Relaxed structures: amorphous Hf50Sr27Ba18Si5 oxide

A learned potential made each cell by melting and quenching, and DFT then relaxed it at 0 K.

A cell of the glass, with its volume free (Ba7Hf20O62Si2Sr11), relaxed in r2SCAN+rVV10:
102
Lattice="11.6628 0 0 0 11.6628 0 0 0 11.6628" pbc="T T T"
O 1.395 8.609 0.068
Hf 1.391 10.57 0.332
O 10.846 2.633 0.406
O 8.107 6.73 0.53
Hf 7.022 11.471 0.452
Hf 10.963 4.613 0.614
O 5.416 1.19 0.785
O 3.385 10.523 1.007
O 10.98 10.518 0.968
Hf 7.013 8.458 1.05
O 8.761 0.446 1.395
Ba 7.203 3.211 1.389
O 2.661 2.43 1.495
Hf 0.653 1.921 1.563
Hf 3.685 0.742 1.713
O 10.877 6.393 1.884
O 5.357 7.88 1.907
Sr 1.687 6.89 2.034
O 6.491 10.295 2.003
Si 10.027 11.316 1.998
O 3.834 5.327 2.108
O 1.591 0.051 2.167
O 9.402 4.348 2.172
O 0.433 3.771 2.432
Hf 8.655 6.215 2.363
O 8.499 8.272 2.61
O 10.953 0.841 2.714
O 6.896 5.587 2.955
O 9.596 10.473 3.32
Hf 4.932 6.375 3.38
O 4.351 0.72 3.527
Sr 4.221 9.695 3.519
O 6.975 2.227 3.638
O 3.317 7.555 3.74
O 0.328 9.106 3.735
Hf 10.988 4.873 3.769
Ba 2.817 3.75 3.897
Hf 10.131 8.503 3.904
Hf 0.64 11.203 4.101
O 9.654 6.436 4.256
Sr 9.25 1.438 4.367
Sr 7.352 9.874 4.438
O 0.954 5.622 4.512
O 1.557 1.433 4.58
O 10.066 3.621 4.939
Hf 5.832 1.413 5.028
O 4.894 5.142 4.963
O 2.327 10.534 4.969
Sr 7.588 4.505 5.077
O 5.964 8.014 5.141
O 11.039 0.073 5.478
O 9.346 8.848 5.623
O 7.535 0.252 5.698
Hf 2.99 0.634 5.736
O 4.116 2.35 5.697
Ba 2.066 7.527 5.905
O 4.844 11.397 5.888
O 6.792 2.661 6.376
Ba 11.618 2.619 6.784
Hf 6.267 7.493 7.013
O 7.361 5.832 7.081
Sr 4.926 4.017 7.195
Sr 9.785 6.808 7.206
O 0.537 9.065 7.267
Sr 10.21 10.464 7.287
Hf 7.623 1.088 7.53
O 2.308 0.768 7.637
O 11.204 4.981 7.663
O 9.464 1.628 7.797
O 4.662 6.478 7.754
O 5.74 9.12 8.1
O 5.791 1.399 8.433
Sr 4.313 10.921 8.379
O 8.078 8.002 8.523
O 8.065 11.038 8.534
O 2.387 5.462 8.624
O 2.944 8.135 8.876
Si 3.515 6.594 8.952
Hf 1.014 8.997 9.128
O 0.861 2.91 9.298
Hf 0.404 5.156 9.381
O 0.125 7.204 9.383
Hf 7.162 9.511 9.491
Hf 1.888 1.246 9.61
O 11.169 10.162 9.721
Ba 7.066 5.822 9.997
O 2.216 10.703 9.994
O 3.56 1.853 10.313
Ba 9.989 0.886 10.351
Hf 5.615 1.776 10.35
O 4.188 6.323 10.384
O 10.237 5.146 10.525
O 5.806 10.989 10.453
O 5.751 3.695 10.661
O 7.542 1.455 10.926
O 6.286 8.184 10.855
Sr 3.99 8.649 11.227
Ba 10.341 8.134 11.339
O 0.966 0.875 11.403
O 8.124 9.879 11.421
Sr 3.422 4.299 11.546
O 1.091 5.086 11.526

A cell of the glass, with its volume free (Ba7Hf19O59Si2Sr10), relaxed in r2SCAN+rVV10:
97
Lattice="11.5576 0 0 0 11.5576 0 0 0 11.5576" pbc="T T T"
O 10.371 3.738 0.037
O 7.124 2.004 0.067
Hf 5.68 7.858 0.128
O 1.166 1.823 0.229
O 4.482 1.464 0.413
O 5.433 4.148 0.368
O 10.691 6.861 0.688
Hf 8.874 2.605 0.828
O 1.522 4.93 0.843
O 1.268 8.343 0.943
O 9.641 9.6 0.85
Hf 4.664 10.809 0.866
O 8.058 4.634 0.951
Sr 11.088 11.544 1.206
Si 6.491 4.91 1.331
Hf 0.226 3.481 1.383
Hf 2.776 1.397 1.494
O 4.549 8.917 1.543
O 6.223 6.501 1.617
Hf 5.917 2.223 1.681
Hf 0.903 6.554 1.931
O 5.959 0.12 2.157
O 10.38 2.121 2.178
Ba 8.836 7.284 2.311
O 7.783 2.002 2.507
O 3.153 11.29 2.45
O 1.504 2.442 2.768
O 4.079 2.408 2.812
O 6.223 4.171 2.77
O 11.245 4.938 2.779
O 2.575 6.546 3
Sr 2.828 8.977 3.269
Sr 8.241 11.196 3.519
O 11.454 7.532 3.559
O 10.927 10.899 3.645
Sr 4.826 6.204 3.684
Sr 4.747 0.509 4.315
Hf 2.763 3.238 4.28
Sr 8.038 3.463 4.354
O 9.004 8.897 4.428
Sr 11.143 1.685 4.545
O 4.995 8.426 4.539
Hf 11.085 9.185 4.609
O 9.097 6.138 4.722
Hf 11.074 5.325 4.813
O 1.057 3.945 4.989
O 4.387 4.257 5.115
O 8.814 1.22 5.243
O 1.4 9.51 5.368
O 2.782 1.78 5.471
O 6.722 10.909 5.456
O 10.031 3.885 5.794
O 5.939 2.187 5.959
Hf 8.821 7.627 6.045
O 3.989 10.685 6.047
Hf 5.578 9.343 6.109
Si 5.449 3.745 6.283
O 6.857 4.633 6.27
O 0.415 6.216 6.301
O 10.478 8.673 6.558
Hf 7.574 0.728 6.812
O 7.1 8.179 6.844
Hf 2.593 9.559 6.984
Sr 3.985 1.103 7.513
Hf 8.687 4.365 7.538
O 4.22 8.494 7.469
Ba 1.039 3.666 7.629
O 9.446 6.33 7.59
O 4.678 3.901 7.699
O 8.107 2.406 7.909
O 9.104 0.039 8.092
Hf 11.495 7.033 8.057
O 1.319 8.475 8.125
O 6.202 0.214 8.2
Sr 11.166 10.311 8.272
Ba 5.829 6.465 8.377
O 2.281 10.989 8.398
O 10.203 3.689 8.699
O 0.085 1.212 8.755
Hf 9.77 1.748 9.093
O 7.564 4.786 9.1
O 0.903 5.76 9.153
O 2.762 2.17 9.354
Ba 5.975 2.628 9.618
O 10.47 8.152 9.581
Hf 1.673 0.68 10.019
Ba 7.879 10.206 10.075
Ba 2.717 8.838 10.302
Ba 3.054 4.652 10.525
Sr 9.344 5.744 10.495
O 4.438 6.907 10.551
O 0.327 10.469 10.63
O 7.421 7.67 10.829
O 5.541 9.818 10.92
O 9.513 1.169 10.972
Hf 11.051 8.674 11.428
O 2.87 11.25 11.401

A cell of the glass, with its volume free (Ba7Hf20O62Si2Sr11), relaxed in r2SCAN+rVV10:
102
Lattice="11.7683 0 0 0 11.7683 0 0 0 11.7683" pbc="T T T"
Hf 11.694 10.178 0.15
Hf 5.155 11.755 0.393
Hf 10.067 1.353 0.486
O 1.877 10.226 0.485
Sr 9.956 7.427 0.703
O 8.34 2.472 0.822
O 5.219 2.256 0.859
O 0.212 0.437 1.103
Sr 5.693 7.888 1.107
O 11.04 2.939 1.338
O 3.391 0.566 1.44
O 0.487 6.525 1.484
Hf 2.597 6.578 1.538
O 2.536 4.573 1.576
Hf 3.385 2.724 1.761
O 11.076 9.306 1.799
O 6.193 11.358 2.092
Sr 9.313 4.377 2.264
O 7.591 6.258 2.384
O 9.787 0.78 2.467
O 4.266 6.514 2.737
O 4.513 9.239 2.781
Sr 7.494 1.342 2.984
Hf 11.663 1.726 2.964
O 1.835 2.125 2.955
O 2.145 8.045 2.982
O 7.648 8.813 3.07
Ba 2.249 10.74 3.088
O 9.839 7.194 3.265
Hf 0.147 7.722 3.299
O 4.306 3.159 3.465
Si 8.187 7.319 3.472
Hf 6.095 10.132 3.708
Sr 9.866 10.448 3.808
O 8.004 3.416 4.125
Ba 5.895 5.048 4.097
O 11.141 3.223 4.204
Hf 3.827 7.881 4.178
Sr 1.85 4.357 4.361
O 0.116 9.308 4.448
O 0.483 6.273 4.566
O 7.587 11.195 4.588
O 0.076 0.577 4.66
O 4.651 11.203 4.78
O 7.894 6.871 5.002
O 5.522 8.648 5.162
O 3.635 6.236 5.455
Ba 4.108 1.809 5.6
O 9.331 1.181 5.762
Ba 10.185 5.846 5.757
O 2.937 8.848 5.839
Hf 11.318 2.08 6.008
Hf 8.154 2.869 5.991
O 1.377 2.867 6.289
O 9.391 9.892 6.365
O 6.81 1.483 6.524
O 6.774 4.299 6.548
Hf 4.518 10.143 6.533
Ba 0.831 10.339 6.582
Hf 8.018 11.53 6.57
O 9.898 3.498 6.872
Hf 3.369 7.141 7.249
Sr 6.828 7.597 7.16
O 6.327 10.636 7.312
O 3.393 11.54 7.37
O 10.541 7.684 7.549
O 11.598 0.942 7.695
Si 9.709 9.121 7.767
O 4.582 8.55 7.901
O 4.515 2.863 8.053
O 4.579 5.855 8.149
Hf 5.854 4.32 8.273
O 1.768 7.628 8.375
O 8.734 0.059 8.512
Ba 2.141 2.01 8.644
O 8.386 8.758 8.575
O 10.86 9.952 8.597
Sr 5.685 0.853 8.754
O 7.451 5.72 8.881
Hf 11.752 7.398 9.154
Hf 10.605 0.201 9.271
Sr 9.623 3.965 9.253
O 6.992 3.065 9.489
O 11.585 5.533 9.55
Ba 3.286 9.274 10.207
O 0.712 11.563 10.216
O 10.483 1.984 10.332
Sr 7.713 10.133 10.428
O 3.731 0.234 10.542
Hf 7.576 5.987 10.824
O 11.529 8.434 10.836
O 6.645 0.725 11.006
O 9.936 11.231 11.265
O 9.274 5.248 11.435
O 7.72 7.829 11.436
O 5.445 9.93 11.45
Hf 6.732 2.779 11.475
Hf 2.048 0.52 11.638
O 2.143 2.5 11.578
O 6.274 4.77 11.641
Sr 0.584 4.378 11.742
O 3.464 7.274 11.767

A cell of the glass, with its volume free (Ba7Hf19O59Si2Sr10), relaxed in r2SCAN+rVV10:
97
Lattice="11.6177 0 0 0 11.6177 0 0 0 11.6177" pbc="T T T"
O 7.735 9.541 0.156
O 1.939 1.606 0.303
O 8.492 0.48 0.601
Hf 6.132 8.166 0.599
Ba 4.108 0.067 0.779
O 6.108 3.939 0.769
O 0.958 5.861 0.815
O 7.97 6.94 0.925
O 1.729 8.466 0.919
Hf 7.122 2.138 1.064
O 3.452 4.701 1.16
O 10.874 1.753 1.364
Hf 2.793 6.672 1.422
Ba 10.367 4.643 1.455
O 4.841 6.867 1.462
O 9.606 9.03 1.93
Hf 8.176 10.523 1.955
Hf 1.51 2.03 2.147
O 6.372 0.031 2.358
O 6.564 8.894 2.49
O 1.077 3.845 2.676
Si 10.512 1.356 2.923
O 3.217 1.653 2.974
O 9.256 0.37 3.094
O 7.039 2.477 3.106
O 0.376 0.715 3.347
Ba 4.746 3.828 3.313
Sr 8.356 7.288 3.275
Ba 0.375 8.656 3.288
O 2.349 6.671 3.367
O 3.626 10.109 3.492
O 11.102 6.192 3.558
O 10.16 2.707 3.736
Hf 5.548 10.15 3.757
O 7.737 10.449 4.104
Hf 7.385 0.877 4.238
Hf 1.265 5.128 4.216
O 9.979 8.188 4.946
O 5.612 0.212 5.147
Ba 2.581 0.327 5.063
O 2.873 4.428 5.094
O 8.906 5.256 5.166
Ba 4.026 7.113 5.369
O 5.709 9.166 5.51
O 11.491 4.456 5.648
Hf 10.583 6.453 5.603
O 8.442 1.607 5.724
Hf 9.878 3.259 5.69
O 5.752 4.854 5.773
O 1.059 6.81 5.755
Sr 8.389 9.374 6.113
Hf 7.443 5.218 6.639
O 10.739 1.971 6.946
O 7.563 7.2 6.883
Hf 5.567 10.577 6.995
O 3.487 10.494 7.193
O 10.064 10.744 7.192
O 8.676 3.733 7.31
Ba 3.797 3.935 7.447
O 7.39 11.259 7.416
Hf 9.133 0.777 7.51
O 10.751 6.638 7.631
O 2.716 1.363 7.668
O 3.274 6.61 7.652
Hf 1.308 6.362 7.768
Si 3.388 0.066 8.384
O 5.889 9.036 8.354
O 5.007 0.335 8.561
O 1.262 4.579 8.583
Sr 10.755 9.075 8.647
Sr 0.659 2.002 8.703
O 7.096 5.346 8.676
Hf 6.978 7.394 8.849
O 1.173 7.831 9.152
Sr 9.904 4.916 9.252
O 8.559 1.354 9.363
Sr 3.677 8.452 9.501
Sr 6.674 2.994 9.614
O 8.593 8.19 9.607
O 2.655 11.071 9.685
O 11.017 0.325 9.996
O 4.392 4.056 9.999
Sr 6.9 11.055 10.074
O 11.041 3.179 10.512
O 5.838 6.941 10.515
O 2.903 6.598 10.928
Hf 9.864 1.612 11.009
Sr 1.928 4.044 10.959
O 10.453 6.518 11.047
Hf 0.746 7.372 11.11
O 11.086 9.027 11.079
O 5.961 1.349 11.326
O 5.029 9.54 11.372
Sr 0.944 10.918 11.371
O 8.467 3.093 11.544
Hf 4.913 5.218 11.469
Hf 9.288 8.146 11.613

A cell of the glass, with its volume free (Ba7Hf20O62Si2Sr11), relaxed in r2SCAN+rVV10:
102
Lattice="11.7796 0 0 0 11.7796 0 0 0 11.7796" pbc="T T T"
Hf 2.603 9.538 0.12
O 1.531 7.893 0.179
Sr 8.652 11.298 0.329
O 6.672 9.866 0.59
O 8.17 7.409 1.119
O 0.329 0.876 1.203
O 4.285 9.065 1.212
O 4.523 1.041 1.413
O 10.384 9.524 1.392
O 8.091 3.615 1.526
O 3.601 5.762 1.625
O 1.812 10.391 1.748
Hf 5.269 10.956 1.692
Ba 10.425 2.698 2.002
Sr 5.867 7.353 1.96
O 7.015 0.08 2.311
Hf 9.323 8.094 2.441
O 9.774 0.271 2.454
Sr 6.241 2.441 2.514
Sr 2.417 1.603 2.584
Sr 1.203 6.838 2.554
Hf 11.493 10.884 2.585
O 10.618 6.676 2.662
O 4.141 3.382 2.95
Si 3.985 4.973 2.96
O 0.135 4.042 3.547
O 0.556 9.028 3.463
O 8.214 9.66 3.48
O 4.208 10.931 3.455
O 5.404 5.553 3.613
Hf 2.399 10.025 3.754
O 1.141 11.755 3.76
O 7.913 7.046 3.949
Hf 8.385 11.713 3.895
O 2.822 5.263 4.11
O 3.272 8.173 4.061
O 10.573 10.556 4.54
O 6.823 1.288 4.576
Ba 9.92 5.313 4.637
O 9.38 1.563 4.88
O 2.365 2.429 4.897
Hf 1.212 3.91 5.196
Hf 6.636 6.105 5.235
Hf 8.034 8.856 5.317
O 1.015 7.082 5.35
O 9.911 7.967 5.408
Hf 11.73 8.989 5.417
O 7.28 4.05 5.532
Hf 3.103 6.819 5.485
Sr 4.382 3.427 5.631
O 6.205 8.11 5.609
Sr 5.188 11.531 5.558
O 1.676 10.055 5.705
Sr 11.666 0.775 5.764
O 7.628 10.862 5.847
Hf 7.904 2.206 6.044
O 4.897 5.864 6.305
O 0.165 3.079 6.623
O 2.199 5.071 6.608
O 7.956 6.333 6.887
O 10.923 5.772 7.04
O 3.563 0.966 7.141
O 6.083 1.802 7.101
O 2.82 7.63 7.344
O 8.502 9.002 7.386
Hf 1.005 6.526 7.532
Hf 9.715 7.353 7.51
O 11.651 8.33 7.526
O 5.346 10.244 7.556
O 10.847 11.638 7.773
O 8.861 2.339 7.855
Sr 5.2 7.878 7.854
Si 4.729 1.622 8.049
Ba 2.623 10.381 8.144
Hf 7.271 10.422 8.053
Ba 6.595 4.331 8.26
O 4.298 3.172 8.38
Sr 1.829 3.092 8.484
Hf 9.889 0.836 9.097
Ba 10.441 4.271 9.066
O 1.15 5.481 9.205
O 8.151 11.582 9.342
O 5.053 0.75 9.355
O 9.887 7.044 9.421
O 6.796 8.998 9.468
O 11.651 1.995 9.701
O 3.617 8.772 10.13
O 8.054 4.675 10.217
Ba 11.256 8.918 10.578
O 1.548 10.726 10.594
Sr 7.921 6.991 10.697
O 10.681 11.446 10.67
O 2.475 1.78 10.894
Ba 3.142 6.194 10.9
Hf 0.624 0.676 11.048
Hf 5.454 9.123 10.956
O 9.103 1.911 11.071
Hf 4.358 1.266 11.168
O 5.585 7.15 11.218
O 5.837 2.645 11.39
Hf 7.731 3.204 11.458
O 4.414 11.015 11.466

A cell of the glass, with its volume free (Ba7Hf20O62Si2Sr11), relaxed in r2SCAN+rVV10:
102
Lattice="11.5755 0 0 0 11.5755 0 0 0 11.5755" pbc="T T T"
Ba 8.377 2.863 0.242
O 5.357 7.52 0.311
Hf 4.022 9.05 0.345
O 3.826 2.982 0.401
O 10.528 0.808 0.565
O 2.493 7.722 0.988
O 9.071 5.243 1.185
O 0.148 6.254 1.187
O 1.546 2.541 1.361
Hf 9.546 11.011 1.71
Ba 1.603 11.54 1.676
O 10.962 9.49 1.879
O 2.906 5.035 1.985
O 4.125 9.984 2.033
Ba 5.796 5.833 2.201
O 7.954 9.74 2.231
Ba 5.817 0.311 2.348
O 8.371 1.098 2.47
Hf 3.344 3.025 2.486
Hf 1.797 6.56 2.503
Sr 9.795 7.231 2.466
Ba 11.082 3.622 2.569
O 5.341 3.284 2.81
O 3.467 1.115 3.007
O 10.856 11.554 3.361
O 7.578 7.068 3.506
O 3.449 7.239 3.642
O 1.925 10.059 3.798
O 0.387 7.587 3.9
Hf 3.744 9.139 3.931
Hf 11.474 9.641 3.928
Hf 7.539 8.943 4.048
O 1.108 5.008 4.199
O 5.715 9.701 4.185
Hf 8.228 1.81 4.326
O 9.792 5.771 4.494
O 9.528 9.149 4.482
O 1.098 1.963 4.623
O 10.029 2.585 4.582
O 3.493 3.516 4.636
O 7.648 3.771 4.599
O 6.284 1.479 4.908
Hf 5.568 3.44 4.9
O 5.856 5.459 5.068
Hf 7.91 5.761 5.218
Hf 11 0.963 5.251
Sr 3.017 0.303 5.392
Hf 11.511 6.227 5.464
O 8.901 0.459 5.672
Hf 1.74 3.567 5.675
O 0.008 10.552 5.768
O 3.552 9.141 5.912
O 7.512 7.837 5.963
Sr 3.992 6.594 6.074
O 1.627 6.734 6.491
O 0.223 4.546 6.735
Sr 9.515 9.837 6.91
O 2.294 1.968 6.965
O 5.528 3.253 6.98
O 10.61 7.459 7.022
O 11.272 1.484 7.15
O 8.417 5.455 7.164
Sr 1.263 8.936 7.25
O 2.951 4.469 7.29
Sr 6.949 0.856 7.385
Si 6.909 8.301 7.421
O 6.772 9.925 7.369
O 2.333 10.893 7.826
O 5.608 7.434 7.854
O 4.71 0.805 8.1
Hf 3.897 2.644 8.068
Sr 4.402 9.757 8.203
Sr 10.183 3.306 8.345
Hf 1.474 5.635 8.289
Hf 1.132 0.738 8.354
Hf 9.517 6.601 8.556
O 8.07 8.059 8.566
Sr 6.541 5.008 8.754
O 11.217 10.715 8.963
O 2.218 7.269 9.146
O 11.237 5.676 9.184
O 8.746 1.381 9.274
O 2.486 1.762 9.587
O 4.895 3.357 9.68
O 8.807 4.981 9.776
O 0.007 1.674 9.861
O 1.901 4.395 9.877
Hf 10.068 0.264 10.203
Sr 4.248 0.445 10.499
O 9.782 7.419 10.515
O 5.327 9.934 10.619
Hf 1.281 2.867 10.953
Ba 0.527 8.657 10.983
Sr 7.423 8.719 11.015
Ba 3.6 5.797 11.064
O 2.585 10.264 11.13
Si 5.287 3.127 11.272
O 11.069 3.724 11.322
Hf 10.311 5.576 11.286
O 9.048 10.49 11.317
O 6.075 1.738 11.519
O 6.148 4.457 11.546
